Relaxed point defects in LuVO4 (I41/amd)

Each is one defect in a periodic cell, named by the atoms that it adds and removes. Nearby atoms may have rearranged, and its site needn't be the most stable one. Unless it was free, the lattice is the bulk crystal's, which may come from another functional.

O in place of one Lu atom (Lu11O49V12, charge -2, atomic moments summing to 0.9 μB), loosely relaxed in r2SCAN:
72
Lattice="7.0156 -7.0156 0 3.5078 -3.5078 9.3226 -3.5078 -10.5234 3.1075" pbc="T T T"
V 3.497 -5.275 0.768
Lu -0.079 -1.78 0.764
O -0.054 -3.95 1.216
O 3.497 -10.883 1.72
O 3.534 -6.586 1.86
O 3.481 -3.95 1.854
Lu 3.464 -8.821 2.338
V -0.018 -5.275 2.335
O -1.327 -8.786 2.776
O 1.283 -8.756 2.771
O 5.639 -8.774 2.811
O 1.227 -1.794 2.767
O -1.431 -12.282 3.379
O 1.135 -12.269 3.437
O 1.364 -5.258 3.37
O 5.793 -12.295 3.483
V -0.02 -8.77 3.88
V 6.951 -8.782 3.891
Lu 3.541 -5.249 3.861
O 3.484 -17.157 4.346
O 3.547 -14.563 4.344
O 3.49 -7.396 4.349
O 3.511 -9.991 4.353
O -0.035 -10.092 4.959
O 6.983 -10.081 4.998
O 0.012 -7.466 4.985
O 6.985 -7.451 4.956
O 3.011 -12.252 5.138
Lu -0.185 -12.282 5.339
V 3.52 -15.823 5.429
Lu 7.122 -12.286 5.381
V 3.507 -8.728 5.436
O 2.254 -5.221 5.835
O 4.864 -5.229 5.922
O 1.982 -12.363 6.026
O 5.238 -12.264 6.429
O 4.852 -15.8 6.526
O 2.177 -8.799 6.534
O 2.203 -15.742 6.553
O 4.828 -8.756 6.557
V 3.677 -12.271 6.988
Lu 0.009 -8.759 7.035
Lu 7.002 -8.762 6.995
V 3.525 -5.237 6.981
O -0.034 -13.582 7.408
O -0.027 -10.976 7.397
O 7.232 -13.597 7.467
O 7.219 -10.92 7.486
O 3.484 -10.962 8.045
O 3.522 -13.582 8.057
O 3.463 -6.567 8.062
O 3.476 -3.925 8.066
Lu 3.552 -15.783 8.532
V -0.015 -12.275 8.517
V 7.031 -12.263 8.52
Lu 3.464 -8.759 8.547
O 5.703 -15.764 8.961
O 1.312 -8.812 8.988
O 5.681 -8.799 9.008
O 8.316 -8.745 8.995
O 5.677 -19.315 9.593
O 1.314 -12.314 9.592
O 5.67 -12.23 9.58
O 8.293 -12.234 9.676
V 7.005 -15.79 10.119
Lu 3.493 -12.275 10.092
O 3.511 -17.107 10.521
O 3.508 -14.451 10.522
O 3.467 -10.105 10.538
O 6.972 -17.197 11.033
V 3.44 -15.78 11.626
Lu 7.001 -19.246 11.67

O in place of one V atom (Lu12O49V11, charge +1), loosely relaxed in r2SCAN:
72
Lattice="7.0156 -7.0156 0 3.5078 -3.5078 9.3226 -3.5078 -10.5234 3.1075" pbc="T T T"
V 3.545 -5.274 0.764
Lu 0.016 -1.749 0.891
O 0.029 -3.934 1.221
O 3.606 -3.94 1.839
O 3.474 -10.992 1.865
O 3.49 -6.559 1.899
Lu 3.503 -8.721 2.331
V -0.005 -5.23 2.354
O -1.323 -8.849 2.757
O 1.302 -8.722 2.798
O 5.697 -8.746 2.823
O 1.31 -1.751 2.839
O 3.49 -13.981 3.156
O 5.684 -12.176 3.426
O -1.301 -12.295 3.478
O 1.339 -12.17 3.452
O 1.317 -5.25 3.457
Lu 3.52 -5.218 3.826
V -0.034 -8.772 3.869
V 7.004 -8.77 3.938
Lu 3.513 -12.02 4.061
O 3.478 -9.912 4.303
O 3.493 -7.339 4.417
O 3.505 -16.849 4.52
O 0.011 -10.074 4.982
O 6.977 -10.111 4.992
O -0.11 -7.455 4.971
O 7.009 -7.514 5.095
Lu -0.004 -12.268 5.439
Lu 7.033 -12.284 5.461
V 3.477 -8.661 5.485
O 3.499 -15.854 5.597
O 4.814 -5.219 5.834
O 2.212 -12.284 5.925
O 4.816 -12.281 5.917
O 2.197 -5.21 5.959
O 2.368 -16.03 6.531
O 4.637 -16.025 6.538
O 2.15 -8.754 6.561
O 4.798 -8.784 6.561
Lu -0.046 -8.772 6.911
V 3.516 -12.315 7.049
Lu 7.01 -8.798 7.016
V 3.538 -5.287 7.002
O 0.016 -13.58 7.386
O 7.027 -13.618 7.453
O 7.008 -10.995 7.467
O 0.004 -10.942 7.479
O 3.54 -6.657 7.993
O 3.529 -13.645 8.097
O 3.507 -10.999 8.141
O 3.558 -4.074 8.257
V 0.003 -12.301 8.522
Lu 3.491 -15.846 8.574
V 7.036 -12.308 8.56
Lu 3.524 -8.798 8.581
O 5.714 -15.746 8.909
O 8.342 -8.877 8.975
O 5.714 -8.774 9.021
O 1.308 -8.733 9.041
O 5.704 -19.411 9.613
O 1.322 -12.367 9.611
O 5.717 -12.305 9.657
O 8.349 -12.297 9.668
V 6.984 -15.756 10.059
Lu 3.515 -12.29 10.127
O 3.571 -17.114 10.621
O 3.499 -14.486 10.572
O 3.467 -10.074 10.603
O 6.968 -17.288 11.026
Lu 7.016 -19.483 11.586
V 3.525 -15.777 11.694

O in place of one V atom (Lu12O49V11, charge +3, atomic moments summing to 1.7 μB), loosely relaxed in r2SCAN:
72
Lattice="7.0156 -7.0156 0 3.5078 -3.5078 9.3226 -3.5078 -10.5234 3.1075" pbc="T T T"
V 3.579 -5.253 0.776
Lu 0.01 -1.882 0.85
O 0.003 -4.004 1.218
O 3.45 -10.976 1.881
O 3.494 -6.53 1.909
O 3.608 -3.932 1.862
Lu 3.494 -8.677 2.323
V -0.064 -5.286 2.36
O -1.377 -8.814 2.79
O 1.28 -8.723 2.807
O 5.702 -8.716 2.791
O 1.302 -1.745 2.805
O 3.468 -13.904 2.976
O 5.601 -12.253 3.412
O -1.288 -12.331 3.471
O 1.374 -12.229 3.472
O 1.245 -5.269 3.474
Lu 3.4 -5.194 3.842
V -0.054 -8.761 3.875
V 7.004 -8.749 3.907
Lu 3.496 -11.93 4.113
O 3.517 -9.866 4.297
O 3.511 -7.31 4.419
O 3.521 -16.831 4.577
O 0.01 -10.067 4.984
O 6.959 -10.079 4.974
O -0.109 -7.455 4.99
O 7.037 -7.45 5.033
Lu -0.006 -12.259 5.448
Lu 7.001 -12.268 5.476
V 3.523 -8.624 5.49
O 3.503 -16.004 5.665
O 4.794 -5.227 5.827
O 2.202 -12.266 5.948
O 4.8 -12.297 5.923
O 2.187 -5.221 5.954
O 2.366 -16.064 6.501
O 4.629 -16.036 6.511
O 2.215 -8.758 6.589
O 4.844 -8.741 6.553
Lu 0.065 -8.753 6.895
Lu 7.038 -8.795 7.011
V 3.526 -5.321 6.996
V 3.51 -12.334 7.064
O 0.009 -13.562 7.383
O 7.029 -13.61 7.464
O 7.012 -10.977 7.465
O -0.005 -10.911 7.496
O 3.535 -6.672 8.015
O 3.508 -13.678 8.101
O 3.52 -11.02 8.15
O 3.555 -4.125 8.271
V 0.007 -12.287 8.511
V 7.029 -12.289 8.561
Lu 3.588 -8.828 8.579
Lu 3.464 -15.822 8.675
O 5.721 -15.69 8.886
O 5.762 -8.762 9.015
O 8.41 -8.826 9.013
O 1.318 -8.69 9.055
O 5.716 -19.422 9.614
O 1.317 -12.378 9.615
O 5.714 -12.303 9.66
O 8.341 -12.292 9.667
V 6.978 -15.659 10.009
Lu 3.518 -12.31 10.134
O 3.626 -17.11 10.612
O 3.505 -14.5 10.61
O 3.431 -10.114 10.607
O 6.955 -17.338 10.967
Lu 7.023 -19.586 11.513
V 3.549 -15.801 11.719

O in place of one V atom (Lu12O49V11, charge -1), loosely relaxed in r2SCAN:
72
Lattice="7.0156 -7.0156 0 3.5078 -3.5078 9.3226 -3.5078 -10.5234 3.1075" pbc="T T T"
V 3.517 -5.264 0.772
Lu -0.002 -1.703 0.781
O 0.01 -3.946 1.228
O 3.489 -10.952 1.854
O 3.54 -6.576 1.876
O 3.546 -3.951 1.88
Lu 3.521 -8.773 2.326
V 0.013 -5.254 2.319
O -1.264 -8.776 2.74
O 1.337 -8.76 2.814
O 5.699 -8.777 2.793
O 1.318 -1.758 2.819
O 5.72 -12.245 3.416
O 1.339 -5.262 3.413
O -1.31 -12.315 3.459
O 1.312 -12.239 3.455
Lu 3.518 -5.249 3.847
Lu 3.516 -12.325 3.885
V -0.004 -8.774 3.877
V 7.008 -8.752 3.893
O 3.493 -17.186 4.177
O 3.519 -14.371 4.156
O 3.521 -10.072 4.345
O 3.526 -7.444 4.334
O -0.038 -10.086 4.985
O 6.994 -10.082 4.975
O -0.042 -7.459 4.979
O 6.991 -7.458 5.018
Lu 7.011 -12.276 5.425
V 3.503 -8.761 5.43
Lu 0.003 -12.281 5.475
O 3.506 -15.792 5.75
O 4.812 -5.276 5.811
O 2.193 -12.271 5.918
O 4.83 -12.272 5.906
O 2.184 -5.288 5.865
O 2.167 -8.77 6.509
O 4.808 -8.769 6.543
O 2.402 -15.806 6.596
O 4.61 -15.814 6.603
V 3.514 -12.297 6.997
Lu -0.015 -8.78 6.951
Lu 7.011 -8.776 6.993
V 3.511 -5.283 6.952
O 6.996 -13.602 7.431
O 7.02 -10.974 7.442
O 0.013 -13.595 7.455
O -0.01 -10.958 7.456
O 3.528 -3.959 7.998
O 3.514 -13.598 8.115
O 3.519 -10.966 8.08
O 3.521 -6.589 8.06
V 7.007 -12.291 8.535
Lu 3.499 -8.769 8.54
Lu 3.504 -15.788 8.641
V -0.003 -12.276 8.573
O 5.705 -15.756 8.913
O 5.684 -8.783 9.03
O 8.282 -8.78 8.956
O 1.314 -8.739 8.962
O 5.675 -19.304 9.616
O 1.329 -12.263 9.624
O 5.701 -12.27 9.642
O 8.322 -12.311 9.622
V 7.006 -15.756 10.054
Lu 3.499 -12.277 10.097
O 3.498 -10.081 10.549
O 3.52 -17.105 10.599
O 3.502 -14.468 10.598
O 6.996 -17.087 11.085
V 3.508 -15.786 11.697
Lu 7.018 -19.287 11.887

O in place of one V atom (Lu12O49V11, charge -3), loosely relaxed in r2SCAN:
72
Lattice="7.0156 -7.0156 0 3.5078 -3.5078 9.3226 -3.5078 -10.5234 3.1075" pbc="T T T"
V 3.565 -5.28 0.812
Lu -0.007 -1.658 0.833
O 0.038 -3.9 1.235
O 3.539 -10.931 1.917
O 3.391 -6.626 1.857
O 3.521 -3.966 1.922
V 0.021 -5.227 2.324
Lu 3.518 -8.784 2.376
O -1.257 -8.844 2.762
O 1.338 -8.755 2.786
O 5.704 -8.815 2.84
O 1.328 -1.756 2.808
O 1.297 -12.299 3.424
O 5.729 -12.208 3.403
O 5.589 -5.827 3.435
O 1.319 -5.26 3.448
O -1.322 -12.247 3.454
Lu 3.51 -12.358 3.857
V 0.022 -8.785 3.886
V 7.035 -8.795 3.919
Lu 3.497 -5.273 3.914
O 3.739 -14.317 4.104
O 3.102 -17.073 4.4
O 3.527 -10.068 4.381
O 3.432 -7.453 4.372
O 0.076 -10.111 4.959
O 7.029 -10.132 4.979
O 0.041 -7.447 4.953
O 7.033 -7.538 5.067
O 2.351 -16.051 5.15
Lu 0.021 -12.281 5.441
Lu 7.033 -12.306 5.449
V 3.507 -8.765 5.472
O 2.205 -12.247 5.892
O 4.869 -12.219 5.933
O 2.216 -5.199 5.943
O 4.846 -5.225 5.855
O 2.198 -8.792 6.549
O 4.897 -15.871 6.598
O 4.833 -8.755 6.582
V 3.523 -12.264 6.98
Lu -0.147 -8.777 6.971
Lu 7.029 -8.753 7.03
V 3.575 -5.204 7.01
O 7.044 -13.574 7.434
O 0.051 -13.595 7.453
O 0.022 -10.971 7.46
O 7.026 -10.956 7.478
O 3.473 -13.574 8.078
O 3.528 -10.95 8.091
O 3.548 -6.551 8.067
Lu 3.632 -15.82 8.17
O 3.598 -3.925 8.157
Lu 3.518 -8.747 8.543
V 0.019 -12.279 8.569
V 7.025 -12.284 8.555
O 8.298 -8.766 8.929
O 5.688 -15.656 9.047
O 1.358 -8.701 8.993
O 5.716 -8.759 9.076
O 5.675 -19.331 9.582
O 1.343 -12.254 9.641
O 5.697 -12.305 9.629
O 8.335 -12.313 9.658
V 7.038 -15.711 10.071
Lu 3.498 -12.292 10.099
O 3.479 -17.118 10.602
O 3.53 -14.434 10.599
O 3.499 -10.066 10.564
O 6.972 -17.105 11.005
V 3.493 -15.774 11.639
Lu 7.046 -19.159 11.915

O in place of one V atom (Lu12O49V11, charge -5), loosely relaxed in r2SCAN:
72
Lattice="7.0156 -7.0156 0 3.5078 -3.5078 9.3226 -3.5078 -10.5234 3.1075" pbc="T T T"
Lu 0.046 -1.719 0.738
V 3.654 -5.289 0.897
O 0.049 -3.98 1.209
O 3.513 -10.929 1.842
O 3.225 -6.624 1.922
O 3.263 -3.952 1.918
V -0.007 -5.261 2.33
Lu 3.517 -8.765 2.351
O 5.694 -8.872 2.774
O 1.339 -8.763 2.798
O -1.273 -8.702 2.775
O 1.356 -1.953 2.867
Lu 3.514 -15.734 3.341
O -1.281 -12.408 3.39
O 1.313 -12.366 3.426
O 5.689 -12.196 3.396
O 1.244 -5.26 3.494
Lu 3.498 -12.288 3.876
V 0.017 -8.769 3.888
V 7.01 -8.827 3.875
Lu 3.409 -5.24 3.911
O 3.519 -10.044 4.341
O 3.946 -17.413 4.406
O 3.51 -7.437 4.381
O 3.867 -14.12 4.527
O 1.892 -15.844 4.926
O 0.075 -10.126 4.917
O 6.938 -7.497 4.938
O 6.944 -10.124 4.997
O 0.094 -7.451 4.984
Lu -0.01 -12.304 5.426
Lu 6.997 -12.296 5.454
V 3.529 -8.76 5.466
O 4.835 -5.23 5.794
O 2.184 -12.176 5.913
O 2.175 -5.243 5.909
O 4.873 -12.052 5.986
O 1.951 -15.796 6.371
O 2.22 -8.785 6.543
O 4.977 -15.814 6.582
O 4.847 -8.786 6.565
V 3.514 -12.25 6.985
Lu -0.084 -8.798 7.003
V 3.56 -5.246 6.953
Lu 7.05 -8.747 7.057
O 0.04 -13.596 7.434
O 0.031 -10.979 7.395
O 7.048 -13.591 7.469
O 7.025 -10.973 7.458
Lu 3.606 -15.81 8.028
O 3.548 -6.605 8.022
O 3.536 -3.946 8.013
O 3.535 -13.568 8.088
O 3.508 -10.95 8.113
V 0.006 -12.273 8.537
V 7.012 -12.274 8.558
Lu 3.603 -8.767 8.571
O 8.341 -8.79 8.886
O 1.367 -8.796 9.035
O 5.802 -8.787 9.026
O 5.682 -15.798 9.079
O 5.595 -19.285 9.423
O 1.374 -12.255 9.532
O 5.681 -12.292 9.63
O 8.323 -12.223 9.655
V 7.035 -15.813 10.12
Lu 3.458 -12.292 10.103
O 3.512 -17.094 10.487
O 3.528 -10.103 10.577
O 3.511 -14.397 10.678
O 7.014 -17.113 11.2
V 3.527 -15.818 11.607

O in place of one V atom (Lu12O49V11, charge +2, atomic moments summing to 0.9 μB), loosely relaxed in r2SCAN:
72
Lattice="7.0156 -7.0156 0 3.5078 -3.5078 9.3226 -3.5078 -10.5234 3.1075" pbc="T T T"
V 3.561 -5.255 0.769
Lu 0.023 -1.798 0.894
O 0.015 -3.966 1.23
O 3.597 -3.929 1.849
O 3.466 -10.977 1.885
O 3.494 -6.541 1.897
Lu 3.506 -8.686 2.34
V -0.026 -5.259 2.364
O -1.356 -8.799 2.767
O 1.29 -8.727 2.796
O 5.7 -8.75 2.822
O 1.312 -1.771 2.834
O 3.466 -13.902 2.994
O 5.638 -12.245 3.426
O -1.282 -12.321 3.467
O 1.385 -12.231 3.452
O 1.295 -5.258 3.46
Lu 3.513 -5.205 3.828
V -0.043 -8.766 3.862
V 7.005 -8.777 3.935
Lu 3.515 -11.937 4.109
O 3.476 -9.877 4.308
O 3.48 -7.321 4.422
O 3.516 -16.834 4.54
O 0.004 -10.078 4.967
O 6.959 -10.118 4.991
O -0.099 -7.456 4.97
O 7.029 -7.514 5.086
Lu -0.006 -12.266 5.444
Lu 7.032 -12.287 5.477
V 3.47 -8.633 5.502
O 3.495 -15.843 5.573
O 4.816 -5.239 5.836
O 2.211 -12.265 5.94
O 4.814 -12.283 5.933
O 2.201 -5.222 5.955
O 2.365 -16.024 6.498
O 4.625 -15.992 6.504
O 2.148 -8.754 6.58
O 4.799 -8.766 6.564
Lu -0.058 -8.768 6.873
Lu 7.015 -8.804 7.008
V 3.538 -5.325 6.996
V 3.514 -12.319 7.066
O 0.025 -13.568 7.39
O 7.034 -13.625 7.466
O 7.023 -10.992 7.478
O -0.009 -10.922 7.506
O 3.532 -6.684 7.998
O 3.512 -13.647 8.117
O 3.511 -11.003 8.152
O 3.564 -4.124 8.267
Lu 3.469 -15.849 8.548
V 0.002 -12.297 8.529
V 7.041 -12.306 8.569
Lu 3.562 -8.813 8.587
O 5.706 -15.693 8.906
O 5.738 -8.768 9.016
O 8.38 -8.82 8.994
O 1.311 -8.706 9.065
O 5.709 -19.438 9.628
O 1.315 -12.371 9.628
O 5.722 -12.306 9.663
O 8.351 -12.299 9.68
V 6.973 -15.675 10.021
Lu 3.517 -12.305 10.129
O 3.615 -17.119 10.608
O 3.51 -14.495 10.594
O 3.457 -10.092 10.606
O 6.953 -17.349 10.971
Lu 7.018 -19.59 11.581
V 3.549 -15.798 11.694

O in place of one V atom (Lu12O49V11, charge -2, atomic moments summing to 0.9 μB), loosely relaxed in r2SCAN:
72
Lattice="7.0156 -7.0156 0 3.5078 -3.5078 9.3226 -3.5078 -10.5234 3.1075" pbc="T T T"
V 3.531 -5.274 0.785
Lu -0.003 -1.697 0.822
O 0.012 -3.909 1.24
O 3.41 -6.608 1.849
O 3.557 -10.939 1.927
O 3.544 -3.963 1.9
V 0.013 -5.237 2.332
Lu 3.503 -8.779 2.367
O -1.294 -8.813 2.771
O 1.317 -8.761 2.794
O 5.698 -8.802 2.824
O 1.322 -1.755 2.793
O -1.319 -12.265 3.44
O 1.309 -12.267 3.424
O 5.721 -12.252 3.424
O 5.676 -5.731 3.378
O 1.324 -5.249 3.442
Lu 3.504 -12.328 3.898
V -0.004 -8.777 3.892
V 7.027 -8.786 3.904
Lu 3.504 -5.27 3.891
O 3.529 -14.393 4.121
O 3.47 -7.451 4.344
O 3.502 -10.077 4.38
O 3.237 -17.028 4.45
O 0.038 -10.099 4.97
O 7.031 -10.122 4.972
O 7.025 -7.525 5.048
O 0.028 -7.44 4.956
O 2.419 -16.044 5.105
Lu 0.012 -12.275 5.433
Lu 7.029 -12.298 5.457
V 3.504 -8.76 5.459
O 4.849 -5.232 5.83
O 2.197 -12.265 5.9
O 4.847 -12.261 5.919
O 2.223 -5.212 5.936
O 2.197 -8.761 6.539
O 4.828 -8.764 6.562
O 4.891 -15.785 6.654
V 3.514 -12.27 6.994
Lu -0.141 -8.771 6.984
Lu 7.021 -8.76 7.006
V 3.58 -5.214 6.992
O 0.027 -13.598 7.449
O 7.054 -13.575 7.451
O 0.022 -10.971 7.46
O 7.001 -10.96 7.464
O 3.462 -13.568 8.098
O 3.524 -10.948 8.09
O 3.557 -6.551 8.062
O 3.584 -3.935 8.152
Lu 3.651 -15.808 8.257
Lu 3.509 -8.747 8.533
V 0.013 -12.281 8.558
V 7.024 -12.277 8.557
O 8.287 -8.82 8.933
O 1.358 -8.702 8.997
O 5.712 -15.734 9.108
O 5.694 -8.739 9.051
O 5.696 -19.304 9.621
O 1.332 -12.264 9.64
O 5.699 -12.311 9.64
O 8.339 -12.276 9.658
V 7.074 -15.736 10.111
Lu 3.498 -12.289 10.107
O 3.513 -17.119 10.592
O 3.52 -14.445 10.583
O 3.512 -10.067 10.568
O 7.092 -17.103 11.116
V 3.504 -15.777 11.636
Lu 7.018 -19.234 11.782

O in place of one V atom (Lu12O49V11, charge -4, atomic moments summing to 0.9 μB), loosely relaxed in r2SCAN:
72
Lattice="7.0156 -7.0156 0 3.5078 -3.5078 9.3226 -3.5078 -10.5234 3.1075" pbc="T T T"
Lu 0.03 -1.737 0.736
V 3.576 -5.296 0.836
O 0.031 -3.981 1.204
O 3.53 -10.95 1.872
O 3.296 -6.629 1.889
O 3.353 -3.95 1.876
Lu 3.516 -8.788 2.347
V -0.008 -5.267 2.322
O 5.692 -8.864 2.775
O 1.34 -8.769 2.801
O -1.271 -8.74 2.764
O 1.349 -1.921 2.839
Lu 3.532 -15.71 3.213
O -1.288 -12.341 3.403
O 1.313 -12.335 3.423
O 5.695 -12.217 3.398
O 1.263 -5.257 3.47
Lu 3.502 -12.28 3.886
V 0.016 -8.768 3.889
V 7.012 -8.81 3.867
Lu 3.408 -5.242 3.915
O 3.517 -10.039 4.35
O 3.76 -17.37 4.409
O 3.52 -7.43 4.359
O 3.804 -14.154 4.485
O 0.052 -10.111 4.937
O 2.02 -15.858 5.044
O 6.956 -10.114 4.983
O 6.941 -7.495 4.954
O 0.071 -7.442 4.972
Lu -0.003 -12.284 5.43
Lu 7.004 -12.288 5.448
V 3.529 -8.745 5.46
O 4.841 -5.23 5.794
O 2.187 -12.18 5.908
O 2.185 -5.237 5.902
O 4.872 -12.087 5.972
O 2.012 -15.818 6.426
O 2.215 -8.76 6.534
O 4.945 -15.813 6.647
O 4.843 -8.777 6.567
V 3.515 -12.251 6.983
Lu -0.106 -8.797 7.002
Lu 7.049 -8.756 7.013
V 3.567 -5.236 6.953
O 0.046 -13.599 7.413
O 0.025 -10.981 7.41
O 7.041 -13.589 7.459
O 7.027 -10.966 7.458
O 3.557 -6.589 8.028
O 3.555 -3.933 8.012
O 3.521 -13.564 8.088
O 3.514 -10.945 8.103
Lu 3.649 -15.801 8.174
V 0.008 -12.284 8.538
Lu 3.544 -8.762 8.549
V 7.01 -12.278 8.552
O 8.322 -8.784 8.925
O 1.365 -8.794 9.026
O 5.754 -8.796 9.032
O 5.696 -15.802 9.117
O 5.608 -19.303 9.451
O 1.371 -12.26 9.535
O 5.685 -12.298 9.633
O 8.323 -12.259 9.646
V 7.057 -15.822 10.136
Lu 3.464 -12.297 10.094
O 3.506 -17.113 10.524
O 3.529 -14.427 10.625
O 3.523 -10.108 10.573
O 7.033 -17.138 11.196
V 3.524 -15.807 11.614

Lu in place of one O atom (Lu13O47V12, charge +1, atomic moments summing to 1.8 μB), loosely relaxed in r2SCAN:
72
Lattice="7.0156 -7.0156 0 3.5078 -3.5078 9.3226 -3.5078 -10.5234 3.1075" pbc="T T T"
V 3.268 -5.445 0.737
Lu -0.024 -1.793 0.716
O 0.02 -3.956 1.201
O 3.43 -3.893 1.774
O 3.634 -11.004 1.914
O 3.419 -6.628 1.969
Lu 3.463 -8.789 2.307
V 0.068 -5.246 2.316
O 3.354 -13.665 2.437
O 1.287 -8.768 2.796
O 5.644 -8.757 2.797
O -1.323 -8.693 2.779
O 1.245 -1.708 2.78
O -1.337 -12.21 3.445
O 1.371 -5.18 3.408
O 5.8 -12.27 3.453
O 1.308 -12.226 3.486
Lu 3.533 -5.22 3.829
Lu 3.759 -11.905 3.925
V -0.019 -8.718 3.899
V 6.952 -8.727 3.89
O 3.619 -17.145 4.136
Lu 1.938 -14.235 4.235
O 3.355 -9.917 4.31
O 3.494 -7.334 4.408
O 6.996 -10.051 4.97
O -0.055 -10.027 5.014
O 0.014 -7.405 4.982
O 6.959 -7.419 5.005
Lu 7.08 -12.249 5.446
V 3.637 -16.144 5.533
Lu -0.137 -12.174 5.476
V 3.439 -8.646 5.468
O 2.28 -12.553 5.729
O 4.895 -5.269 5.771
O 4.876 -12.149 5.907
O 2.244 -5.27 5.858
O 2.123 -15.574 6.124
O 4.806 -8.779 6.447
O 2.152 -8.697 6.604
O 4.862 -15.771 6.683
V 3.588 -5.353 6.896
V 3.531 -12.342 6.983
Lu 6.994 -8.756 6.971
Lu 0.005 -8.758 7.12
O -0.016 -13.561 7.396
O 0.022 -10.966 7.429
O 7.088 -10.949 7.439
O 7.03 -13.586 7.463
O 3.384 -11.008 8.047
O 3.552 -6.636 8.03
O 3.562 -4.048 7.983
O 3.585 -13.612 8.121
V -0.002 -12.279 8.519
V 7.027 -12.264 8.538
Lu 3.431 -8.816 8.535
Lu 3.616 -15.771 8.641
O 5.616 -8.829 8.801
O 1.299 -8.979 9.137
O 8.352 -8.765 9.08
O 5.713 -15.93 9.174
O 5.713 -19.267 9.635
O 1.319 -12.301 9.613
O 8.327 -12.266 9.644
O 5.699 -12.245 9.625
Lu 3.517 -12.249 10.1
V 7.024 -15.99 10.299
O 3.5 -17.079 10.644
O 3.493 -14.438 10.577
O 3.606 -10.082 10.559
Lu 7.082 -19.477 11.527
V 3.482 -15.728 11.684

Lu in place of one O atom (Lu13O47V12, charge +3), loosely relaxed in r2SCAN:
72
Lattice="7.0156 -7.0156 0 3.5078 -3.5078 9.3226 -3.5078 -10.5234 3.1075" pbc="T T T"
V 3.312 -5.377 0.719
Lu -0.026 -1.798 0.708
O 0.021 -3.967 1.189
O 3.436 -3.908 1.685
O 3.594 -11.017 1.878
O 3.339 -6.587 1.887
Lu 3.458 -8.757 2.284
V 0.067 -5.251 2.311
O 3.379 -13.667 2.404
O 1.298 -8.764 2.797
O -1.302 -8.697 2.754
O 5.633 -8.74 2.78
O 1.238 -1.704 2.763
O -1.32 -12.209 3.445
O 1.381 -5.173 3.387
O 1.334 -12.241 3.499
O 5.799 -12.249 3.456
V -0.011 -8.704 3.892
V 6.943 -8.721 3.869
Lu 3.52 -5.217 3.868
Lu 3.785 -11.864 3.952
O 3.635 -17.135 4.127
Lu 2.023 -14.188 4.298
O 3.384 -9.892 4.293
O 3.499 -7.334 4.381
O -0.048 -9.998 5.031
O 6.981 -10.045 4.953
O 0.007 -7.39 4.968
O 6.957 -7.419 5
Lu 7.098 -12.243 5.446
Lu -0.15 -12.112 5.478
V 3.441 -8.628 5.468
V 3.624 -16.18 5.552
O 2.276 -12.541 5.765
O 4.887 -5.268 5.77
O 4.875 -12.163 5.934
O 2.251 -5.282 5.858
O 2.091 -15.59 6.095
O 4.791 -8.757 6.475
O 2.155 -8.687 6.61
O 4.84 -15.796 6.705
Lu 6.986 -8.776 6.91
V 3.588 -5.366 6.908
V 3.538 -12.344 6.999
Lu -0.006 -8.746 7.069
O -0.045 -13.546 7.352
O 7.091 -10.943 7.435
O 7.032 -13.593 7.465
O 0.001 -10.949 7.457
O 3.372 -11.012 8.031
O 3.56 -6.651 8.041
O 3.555 -4.063 7.993
O 3.619 -13.62 8.104
V -0.018 -12.29 8.515
V 7.024 -12.263 8.532
Lu 3.422 -8.814 8.548
Lu 3.581 -15.782 8.66
O 5.629 -8.916 8.86
O 5.713 -15.918 9.245
O 1.276 -9.029 9.202
O 8.325 -8.766 9.157
O 1.325 -12.336 9.582
O 5.696 -12.251 9.622
O 8.318 -12.264 9.645
O 5.719 -19.279 9.667
Lu 3.527 -12.261 10.112
V 7.009 -15.989 10.32
O 3.507 -14.462 10.579
O 3.587 -10.088 10.558
O 3.502 -17.109 10.664
Lu 7.139 -19.508 11.513
V 3.502 -15.748 11.693

Lu in place of one O atom (Lu13O47V12, charge +5), loosely relaxed in r2SCAN:
72
Lattice="7.0156 -7.0156 0 3.5078 -3.5078 9.3226 -3.5078 -10.5234 3.1075" pbc="T T T"
Lu -0.042 -1.822 0.657
V 3.323 -5.4 0.767
O 0.082 -3.947 1.186
O 3.532 -3.957 1.756
O 3.485 -11.062 1.852
O 3.451 -6.611 1.922
Lu 3.4 -8.796 2.277
V 0.063 -5.235 2.315
O 3.406 -13.709 2.45
O 5.623 -8.988 2.746
O 1.164 -1.436 2.68
O -1.332 -8.726 2.752
O 1.271 -8.707 2.788
O 1.388 -5.194 3.384
O 1.325 -12.407 3.511
O -1.32 -12.269 3.45
O 5.806 -12.153 3.47
V 6.907 -8.772 3.8
Lu 3.758 -11.85 3.937
V -0.035 -8.704 3.885
Lu 3.513 -5.202 3.902
O 3.508 -16.799 4.266
Lu 2.132 -14.327 4.337
O 3.35 -9.879 4.298
O 3.569 -7.322 4.39
O 6.738 -7.118 4.446
O 0.002 -10.018 4.997
O 7.115 -9.932 5.009
O -0.029 -7.399 4.982
Lu 7.094 -12.249 5.447
Lu -0.105 -12.139 5.443
V 3.491 -8.615 5.472
O 2.307 -12.609 5.749
O 4.875 -5.173 5.809
O 4.875 -12.152 5.926
O 2.252 -5.271 5.868
V 3.551 -16.637 5.967
O 2.249 -15.536 6.228
O 4.878 -8.749 6.437
O 4.838 -15.749 6.525
O 2.208 -8.648 6.628
V 3.574 -5.325 6.934
V 3.55 -12.328 6.997
Lu 7.01 -8.841 7.05
Lu 0.059 -8.736 7.016
O -0.147 -13.521 7.318
O 7.096 -10.976 7.438
O 0.031 -10.935 7.405
O 7.022 -13.61 7.467
O 3.359 -10.991 8.01
O 3.585 -6.635 8.029
O 3.67 -13.591 8.126
O 3.502 -4.057 8.093
V -0.038 -12.263 8.469
V 7.014 -12.293 8.544
Lu 3.426 -8.806 8.565
Lu 3.563 -15.66 8.755
O 5.624 -8.957 8.92
O 8.29 -8.776 9.129
O 5.715 -15.993 9.153
O 1.278 -9.027 9.248
O 1.315 -12.385 9.527
O 5.708 -19.185 9.636
O 5.685 -12.251 9.629
O 8.304 -12.282 9.663
Lu 3.518 -12.242 10.121
V 6.971 -16.036 10.3
O 3.46 -17.116 10.566
O 3.542 -10.076 10.572
O 3.555 -14.471 10.663
Lu 7.155 -19.487 11.416
V 3.504 -15.823 11.701
